Relaxed structures from a DFT study of Ni(CH2CHCH2)(CH2CCH2) adsorbed on Si-terminated NiSi2(111)

They can include metastable forms and reference structures, such as a clean host or a free molecule. Learned potentials proposed many of the starting structures, and made any amorphous part.

A slab (C6H9Ni37Si72), relaxed in rev-vdW-DF2 with the first 54 atoms held:
124
Lattice="11.5344 0 0 -5.7672 9.9891 0 0 0 27.5" pbc="T T F"
Si 0 2.22 6
Si 3.845 2.22 6
Si 7.69 2.22 6
Si -1.922 5.55 6
Si 1.922 5.55 6
Si 5.767 5.55 6
Si -3.845 8.879 6
Si 0 8.879 6
Si 3.845 8.879 6
Ni 1.922 1.11 6.785
Ni 5.767 1.11 6.785
Ni 9.612 1.11 6.785
Ni 0 4.44 6.785
Ni 3.845 4.44 6.785
Ni 7.69 4.44 6.785
Ni -1.922 7.769 6.785
Ni 1.922 7.769 6.785
Ni 5.767 7.769 6.785
Si 0 0 7.57
Si 3.845 0 7.57
Si 7.69 0 7.57
Si -1.922 3.33 7.57
Si 1.922 3.33 7.57
Si 5.767 3.33 7.57
Si -3.845 6.659 7.57
Si 0 6.659 7.57
Si 3.845 6.659 7.57
Si 1.922 1.11 9.139
Si 5.767 1.11 9.139
Si 9.612 1.11 9.139
Si 0 4.44 9.139
Si 3.845 4.44 9.139
Si 7.69 4.44 9.139
Si -1.922 7.769 9.139
Si 1.922 7.769 9.139
Si 5.767 7.769 9.139
Ni 0 0 9.924
Ni 3.845 0 9.924
Ni 7.69 0 9.924
Ni -1.922 3.33 9.924
Ni 1.922 3.33 9.924
Ni 5.767 3.33 9.924
Ni -3.845 6.659 9.924
Ni 0 6.659 9.924
Ni 3.845 6.659 9.924
Si 0 2.22 10.709
Si 3.845 2.22 10.709
Si 7.69 2.22 10.709
Si -1.922 5.55 10.709
Si 1.922 5.55 10.709
Si 5.767 5.55 10.709
Si -3.845 8.879 10.709
Si 0 8.879 10.709
Si 3.845 8.879 10.709
Si 3.867 0.002 12.279
Si -1.885 3.313 12.281
Si 1.968 3.288 12.274
Si 5.805 3.313 12.285
Si -3.812 6.642 12.291
Si 0.026 6.636 12.279
Si 3.883 6.621 12.278
Si -5.734 9.97 12.272
Si 1.949 9.983 12.266
Ni 0.043 2.189 13.048
Ni 1.96 5.492 13.034
Ni 0.02 8.883 13.027
Ni 3.875 8.858 13.036
Ni 3.899 2.211 13.11
Ni 7.731 2.194 13.057
Ni -1.884 5.53 13.066
Ni 5.8 5.526 13.068
Ni -3.82 8.875 13.058
Si 1.943 7.736 13.701
Si 9.659 1.086 13.845
Si 5.803 7.746 13.837
Si -1.894 7.76 13.82
Si 1.966 1.096 13.889
Si 5.825 1.09 13.905
Si 0.036 4.395 13.856
Si 3.886 4.431 13.922
Si 7.729 4.411 13.853
Si 0.067 2.165 15.446
Si 1.971 5.469 15.439
Si 3.879 8.823 15.405
Si 0.038 8.874 15.428
Si 3.938 2.21 15.514
Si 7.775 2.181 15.467
Si -1.85 5.518 15.47
Si 5.841 5.499 15.492
Si -3.812 8.865 15.468
Ni 1.899 7.682 15.906
Ni 9.7 1.044 16.133
Ni 7.774 4.39 16.136
Ni 5.8 7.716 16.103
Ni -1.88 7.765 16.088
Ni 1.994 1.09 16.202
Ni 5.882 1.076 16.225
Ni 0.053 4.367 16.161
Ni 3.914 4.46 16.264
Si -1.866 3.254 16.913
Si 1.977 3.309 16.919
Si -3.784 6.618 16.898
Si 0.039 6.632 16.862
Si 2.064 9.819 16.926
Si -1.83 9.943 16.903
Si 5.859 3.307 16.957
Si 3.792 6.783 16.982
Si 5.821 9.89 16.993
C 3.421 7.764 18.577
Ni 5.424 8.271 18.603
C 2.435 8.952 18.619
C -3.695 6.785 18.81
H -3.547 8.993 18.775
H 1.455 8.574 18.97
H -2.637 6.588 19.077
C -4.126 8.165 19.201
H 7.218 6.007 19.283
H 2.785 9.697 19.357
C 4.009 7.367 19.781
H 4.443 6.365 19.894
C 6.569 8.427 20.283
H 3.749 7.867 20.72
H -5.064 9.451 20.654
H 6.311 7.639 20.993

A slab (C6H9Ni37Si72), relaxed in rev-vdW-DF2 with the first 54 atoms held:
124
Lattice="11.5344 0 0 -5.7672 9.9891 0 0 0 27.5" pbc="T T F"
Si 0 2.22 6
Si 3.845 2.22 6
Si 7.69 2.22 6
Si -1.922 5.55 6
Si 1.922 5.55 6
Si 5.767 5.55 6
Si -3.845 8.879 6
Si 0 8.879 6
Si 3.845 8.879 6
Ni 1.922 1.11 6.785
Ni 5.767 1.11 6.785
Ni 9.612 1.11 6.785
Ni 0 4.44 6.785
Ni 3.845 4.44 6.785
Ni 7.69 4.44 6.785
Ni -1.922 7.769 6.785
Ni 1.922 7.769 6.785
Ni 5.767 7.769 6.785
Si 0 0 7.57
Si 3.845 0 7.57
Si 7.69 0 7.57
Si -1.922 3.33 7.57
Si 1.922 3.33 7.57
Si 5.767 3.33 7.57
Si -3.845 6.659 7.57
Si 0 6.659 7.57
Si 3.845 6.659 7.57
Si 1.922 1.11 9.139
Si 5.767 1.11 9.139
Si 9.612 1.11 9.139
Si 0 4.44 9.139
Si 3.845 4.44 9.139
Si 7.69 4.44 9.139
Si -1.922 7.769 9.139
Si 1.922 7.769 9.139
Si 5.767 7.769 9.139
Ni 0 0 9.924
Ni 3.845 0 9.924
Ni 7.69 0 9.924
Ni -1.922 3.33 9.924
Ni 1.922 3.33 9.924
Ni 5.767 3.33 9.924
Ni -3.845 6.659 9.924
Ni 0 6.659 9.924
Ni 3.845 6.659 9.924
Si 0 2.22 10.709
Si 3.845 2.22 10.709
Si 7.69 2.22 10.709
Si -1.922 5.55 10.709
Si 1.922 5.55 10.709
Si 5.767 5.55 10.709
Si -3.845 8.879 10.709
Si 0 8.879 10.709
Si 3.845 8.879 10.709
Si -1.89 3.291 12.27
Si 1.957 3.317 12.283
Si 5.797 3.317 12.284
Si -3.82 6.643 12.277
Si 0.035 6.641 12.275
Si 3.875 6.654 12.273
Si -5.742 9.97 12.276
Si -1.894 9.981 12.288
Si 1.956 9.97 12.276
Ni -1.891 5.5 13.018
Ni 1.963 5.546 13.049
Ni 0.039 2.192 13.061
Ni 3.879 2.211 13.062
Ni 7.72 2.191 13.059
Ni 5.791 5.547 13.053
Ni -3.829 8.865 13.053
Ni 0.045 8.862 13.052
Ni 3.875 8.867 13.084
Si 0.043 4.419 13.822
Si 7.714 4.417 13.824
Si -1.891 7.739 13.759
Si 1.964 1.089 13.871
Si 5.799 1.088 13.868
Si 9.648 1.102 13.882
Si 3.879 4.434 13.87
Si 1.956 7.754 13.89
Si 5.798 7.756 13.891
Si -1.865 5.492 15.401
Si 1.992 5.54 15.448
Si 0.072 2.201 15.469
Si 3.901 2.212 15.471
Si 7.734 2.204 15.47
Si 5.813 5.543 15.455
Si -3.801 8.845 15.463
Si 0.058 8.844 15.458
Si 3.894 8.867 15.478
Ni -1.876 7.717 15.97
Ni 0.095 4.427 16.091
Ni 7.714 4.428 16.092
Ni 1.998 1.077 16.17
Ni 5.806 1.076 16.165
Ni 9.669 1.122 16.183
Ni 3.902 4.426 16.175
Ni 1.965 7.748 16.211
Ni 5.823 7.75 16.21
Si 0.053 0.004 16.911
Si 7.742 0.006 16.909
Si 1.964 3.311 16.913
Si 5.833 3.311 16.909
Si -1.854 3.415 16.945
Si 3.894 6.639 16.911
Si -1.864 9.898 16.939
Si -3.698 6.627 16.987
Si -0.067 6.632 16.974
Ni -1.905 7.136 18.431
C -1.858 9.158 18.714
C -1.934 3.787 18.845
H 0.311 8.938 18.842
H -4.031 8.967 18.825
H 8.548 3.629 19.132
H -1.333 2.984 19.309
C -3.075 8.687 19.275
C -0.653 8.667 19.279
C -1.426 5.098 19.369
H -0.338 5.17 19.445
C -2.19 5.974 20.131
H -3.249 5.761 20.294
H -3.125 8.444 20.34
H -0.619 8.392 20.337
H -1.709 6.596 20.887

A slab (C6H9Ni37Si72), relaxed in rev-vdW-DF2 with the first 54 atoms held:
124
Lattice="11.5344 0 0 -5.7672 9.9891 0 0 0 27.5" pbc="T T F"
Si 0 2.22 6
Si 3.845 2.22 6
Si 7.69 2.22 6
Si -1.922 5.55 6
Si 1.922 5.55 6
Si 5.767 5.55 6
Si -3.845 8.879 6
Si 0 8.879 6
Si 3.845 8.879 6
Ni 1.922 1.11 6.785
Ni 5.767 1.11 6.785
Ni 9.612 1.11 6.785
Ni 0 4.44 6.785
Ni 3.845 4.44 6.785
Ni 7.69 4.44 6.785
Ni -1.922 7.769 6.785
Ni 1.922 7.769 6.785
Ni 5.767 7.769 6.785
Si 0 0 7.57
Si 3.845 0 7.57
Si 7.69 0 7.57
Si -1.922 3.33 7.57
Si 1.922 3.33 7.57
Si 5.767 3.33 7.57
Si -3.845 6.659 7.57
Si 0 6.659 7.57
Si 3.845 6.659 7.57
Si 1.922 1.11 9.139
Si 5.767 1.11 9.139
Si 9.612 1.11 9.139
Si 0 4.44 9.139
Si 3.845 4.44 9.139
Si 7.69 4.44 9.139
Si -1.922 7.769 9.139
Si 1.922 7.769 9.139
Si 5.767 7.769 9.139
Ni 0 0 9.924
Ni 3.845 0 9.924
Ni 7.69 0 9.924
Ni -1.922 3.33 9.924
Ni 1.922 3.33 9.924
Ni 5.767 3.33 9.924
Ni -3.845 6.659 9.924
Ni 0 6.659 9.924
Ni 3.845 6.659 9.924
Si 0 2.22 10.709
Si 3.845 2.22 10.709
Si 7.69 2.22 10.709
Si -1.922 5.55 10.709
Si 1.922 5.55 10.709
Si 5.767 5.55 10.709
Si -3.845 8.879 10.709
Si 0 8.879 10.709
Si 3.845 8.879 10.709
Si -1.908 3.303 12.277
Si 1.962 3.318 12.289
Si 5.805 3.318 12.295
Si 0.031 6.643 12.285
Si 3.878 6.646 12.277
Si 7.707 6.625 12.268
Si -5.74 9.971 12.263
Si -1.884 9.976 12.283
Si 1.959 9.983 12.277
Ni 0.022 2.2 13.039
Ni -1.909 5.518 13.033
Ni -3.825 8.839 13.014
Ni 0.049 8.871 13.044
Ni 3.887 8.868 13.048
Ni 3.893 2.208 13.074
Ni 7.721 2.196 13.108
Ni 1.962 5.541 13.06
Ni 5.79 5.543 13.083
Si 1.958 1.073 13.76
Si 0.027 4.423 13.797
Si -1.884 7.746 13.78
Si 1.972 7.763 13.834
Si 5.8 1.083 13.914
Si 9.655 1.087 13.894
Si 3.881 4.423 13.885
Si 7.713 4.427 13.896
Si 5.805 7.761 13.89
Si 0.066 2.183 15.411
Si -1.886 5.495 15.436
Si -3.766 8.824 15.384
Si 0.099 8.853 15.447
Si 3.921 8.86 15.434
Si 3.926 2.207 15.498
Si 7.76 2.19 15.52
Si 1.984 5.553 15.468
Si 5.824 5.553 15.492
Ni 2.025 1.047 15.998
Ni -1.82 7.717 16.011
Ni 0.057 4.406 16.051
Ni 2.023 7.764 16.115
Ni 5.81 1.057 16.246
Ni 9.723 1.079 16.213
Ni 3.891 4.432 16.194
Ni 7.725 4.427 16.208
Ni 5.865 7.8 16.216
Si 1.941 3.282 16.876
Si 0.082 6.628 16.878
Si 3.919 6.667 16.921
Si 2.015 9.955 16.93
Si 0.143 0.032 17.038
Si -1.827 3.342 16.951
Si 5.811 3.308 16.953
Si -3.713 6.692 16.992
Si -1.907 9.857 16.998
C 1.573 0.87 18.025
Ni -2.437 8.001 18.389
C 1.47 2.306 18.5
C 2.659 0.059 18.661
H 0.438 2.615 18.734
C 0.093 6.683 18.8
H 0.556 7.637 19.103
H -3.553 9.1 19.137
H -1.779 5.58 19.19
H 0.747 5.861 19.15
C -1.305 6.559 19.326
H 2.107 2.512 19.375
H 3.157 0.589 19.488
C -1.861 7.454 20.245
H -1.253 8.265 20.663
H -2.74 7.167 20.828

A slab (C6H9Ni37Si72), relaxed in rev-vdW-DF2 with the first 54 atoms held:
124
Lattice="11.5344 0 0 -5.7672 9.9891 0 0 0 27.5" pbc="T T F"
Si 0 2.22 6
Si 3.845 2.22 6
Si 7.69 2.22 6
Si -1.922 5.55 6
Si 1.922 5.55 6
Si 5.767 5.55 6
Si -3.845 8.879 6
Si 0 8.879 6
Si 3.845 8.879 6
Ni 1.922 1.11 6.785
Ni 5.767 1.11 6.785
Ni 9.612 1.11 6.785
Ni 0 4.44 6.785
Ni 3.845 4.44 6.785
Ni 7.69 4.44 6.785
Ni -1.922 7.769 6.785
Ni 1.922 7.769 6.785
Ni 5.767 7.769 6.785
Si 0 0 7.57
Si 3.845 0 7.57
Si 7.69 0 7.57
Si -1.922 3.33 7.57
Si 1.922 3.33 7.57
Si 5.767 3.33 7.57
Si -3.845 6.659 7.57
Si 0 6.659 7.57
Si 3.845 6.659 7.57
Si 1.922 1.11 9.139
Si 5.767 1.11 9.139
Si 9.612 1.11 9.139
Si 0 4.44 9.139
Si 3.845 4.44 9.139
Si 7.69 4.44 9.139
Si -1.922 7.769 9.139
Si 1.922 7.769 9.139
Si 5.767 7.769 9.139
Ni 0 0 9.924
Ni 3.845 0 9.924
Ni 7.69 0 9.924
Ni -1.922 3.33 9.924
Ni 1.922 3.33 9.924
Ni 5.767 3.33 9.924
Ni -3.845 6.659 9.924
Ni 0 6.659 9.924
Ni 3.845 6.659 9.924
Si 0 2.22 10.709
Si 3.845 2.22 10.709
Si 7.69 2.22 10.709
Si -1.922 5.55 10.709
Si 1.922 5.55 10.709
Si 5.767 5.55 10.709
Si -3.845 8.879 10.709
Si 0 8.879 10.709
Si 3.845 8.879 10.709
Si -1.888 3.319 12.279
Si 1.949 3.321 12.271
Si 5.796 3.311 12.281
Si -3.814 6.65 12.289
Si 0.034 6.65 12.28
Si 3.869 6.635 12.276
Si -5.734 9.975 12.281
Si -1.891 9.97 12.281
Si 1.955 9.962 12.272
Ni 3.869 2.206 13.039
Ni 7.723 2.183 13.033
Ni 3.877 8.846 13.041
Ni 0.038 2.217 13.052
Ni -1.876 5.541 13.053
Ni 1.949 5.532 13.077
Ni 5.789 5.53 13.058
Ni -3.812 8.868 13.064
Ni 0.041 8.87 13.072
Si 9.655 1.079 13.803
Si 7.729 4.418 13.785
Si 5.8 7.751 13.846
Si 1.955 1.102 13.866
Si 5.794 1.103 13.851
Si 0.031 4.426 13.897
Si 3.872 4.418 13.871
Si -1.883 7.757 13.862
Si 1.959 7.755 13.881
Si 3.875 2.195 15.429
Si 7.761 2.18 15.435
Si 3.899 8.843 15.447
Si 0.062 2.208 15.45
Si -1.856 5.535 15.465
Si 1.955 5.532 15.476
Si 5.812 5.523 15.461
Si -3.791 8.868 15.474
Si 0.06 8.887 15.491
Ni 7.759 4.41 16.013
Ni 5.81 1.142 16.135
Ni 9.707 1.071 16.059
Ni 5.82 7.74 16.134
Ni -1.863 7.768 16.148
Ni 1.976 1.091 16.172
Ni 0.033 4.41 16.221
Ni 3.881 4.409 16.172
Ni 1.972 7.756 16.177
Si 3.916 0 16.919
Si 7.772 0.045 16.945
Si 1.967 3.304 16.91
Si -3.791 6.621 16.902
Si 3.915 6.646 16.93
Si 0.038 6.655 16.93
Si -5.733 9.966 16.902
Si 9.561 3.262 16.97
Si 5.851 3.376 16.952
Ni 7.575 3.423 18.346
C 7.66 6.161 18.771
C 7.779 0.295 18.858
C 6.667 5.045 18.921
H -2.838 5.864 19.018
H 6.749 0.062 19.179
H 2.676 9.492 19.249
C 8.212 1.63 19.402
H 7.394 7.039 19.391
H 9.29 1.742 19.546
C 5.457 5.277 19.473
H 4.69 4.505 19.568
H 5.215 6.255 19.908
C 7.354 2.485 20.102
H 6.307 2.21 20.262
H 7.76 3.208 20.816

A slab (C6H9Ni37Si72), relaxed in rev-vdW-DF2 with the first 54 atoms held:
124
Lattice="11.5344 0 0 -5.7672 9.9891 0 0 0 27.5" pbc="T T F"
Si 0 2.22 6
Si 3.845 2.22 6
Si 7.69 2.22 6
Si -1.922 5.55 6
Si 1.922 5.55 6
Si 5.767 5.55 6
Si -3.845 8.879 6
Si 0 8.879 6
Si 3.845 8.879 6
Ni 1.922 1.11 6.785
Ni 5.767 1.11 6.785
Ni 9.612 1.11 6.785
Ni 0 4.44 6.785
Ni 3.845 4.44 6.785
Ni 7.69 4.44 6.785
Ni -1.922 7.769 6.785
Ni 1.922 7.769 6.785
Ni 5.767 7.769 6.785
Si 0 0 7.57
Si 3.845 0 7.57
Si 7.69 0 7.57
Si -1.922 3.33 7.57
Si 1.922 3.33 7.57
Si 5.767 3.33 7.57
Si -3.845 6.659 7.57
Si 0 6.659 7.57
Si 3.845 6.659 7.57
Si 1.922 1.11 9.139
Si 5.767 1.11 9.139
Si 9.612 1.11 9.139
Si 0 4.44 9.139
Si 3.845 4.44 9.139
Si 7.69 4.44 9.139
Si -1.922 7.769 9.139
Si 1.922 7.769 9.139
Si 5.767 7.769 9.139
Ni 0 0 9.924
Ni 3.845 0 9.924
Ni 7.69 0 9.924
Ni -1.922 3.33 9.924
Ni 1.922 3.33 9.924
Ni 5.767 3.33 9.924
Ni -3.845 6.659 9.924
Ni 0 6.659 9.924
Ni 3.845 6.659 9.924
Si 0 2.22 10.709
Si 3.845 2.22 10.709
Si 7.69 2.22 10.709
Si -1.922 5.55 10.709
Si 1.922 5.55 10.709
Si 5.767 5.55 10.709
Si -3.845 8.879 10.709
Si 0 8.879 10.709
Si 3.845 8.879 10.709
Si -1.898 3.317 12.272
Si 1.955 3.317 12.277
Si 5.82 3.304 12.272
Si -3.81 6.64 12.28
Si 0.031 6.643 12.291
Si 3.875 6.637 12.279
Si -5.742 9.971 12.27
Si -1.879 9.97 12.283
Si 1.952 9.966 12.283
Ni 0.017 2.203 13.03
Ni 3.9 2.208 13.038
Ni 5.809 5.518 13.038
Ni 3.88 8.863 13.047
Ni 7.743 2.187 13.086
Ni -1.896 5.533 13.063
Ni 1.955 5.527 13.065
Ni -3.81 8.863 13.055
Ni 0.03 8.861 13.08
Si 1.958 1.106 13.753
Si 0.027 4.418 13.832
Si 3.891 4.423 13.848
Si 1.966 7.75 13.848
Si 5.801 7.738 13.817
Si 5.809 1.092 13.873
Si 9.67 1.073 13.9
Si 7.727 4.414 13.873
Si -1.887 7.748 13.858
Si 0.047 2.198 15.422
Si 3.928 2.204 15.432
Si 5.823 5.494 15.422
Si 7.782 2.162 15.479
Si -1.876 5.533 15.48
Si 1.984 5.51 15.468
Si 0.073 8.841 15.51
Si 3.911 8.837 15.453
Si -3.789 8.85 15.451
Ni 1.982 1.128 15.987
Ni 0.039 4.409 16.108
Ni 2 7.73 16.13
Ni 5.823 7.701 16.087
Ni -1.869 7.758 16.145
Ni 9.724 1.041 16.223
Ni 5.847 1.075 16.176
Ni 3.915 4.406 16.159
Ni 7.748 4.395 16.177
Si 3.847 0.026 16.904
Si -1.839 3.276 16.896
Si 1.959 3.296 16.871
Si 5.825 3.295 16.895
Si -3.821 6.64 16.949
Si 0.07 6.63 16.923
Si 3.918 6.632 16.9
Si 2.006 9.936 16.937
Si -5.568 9.908 16.955
Ni -2.735 7.514 18.643
C 3.333 0.154 18.793
C 0.012 6.549 18.839
H -1.646 5.091 18.902
C -3.538 9.159 18.859
C -4.902 9.655 18.852
H 3.082 1.202 19.045
H 0.82 5.859 19.154
H 0.251 7.549 19.24
H 5.893 8.938 19.237
H 0.737 0.665 19.309
C -1.344 6.078 19.276
H -1.527 9.836 19.34
C -2.076 6.631 20.328
H -2.912 6.081 20.767
H -1.653 7.429 20.948
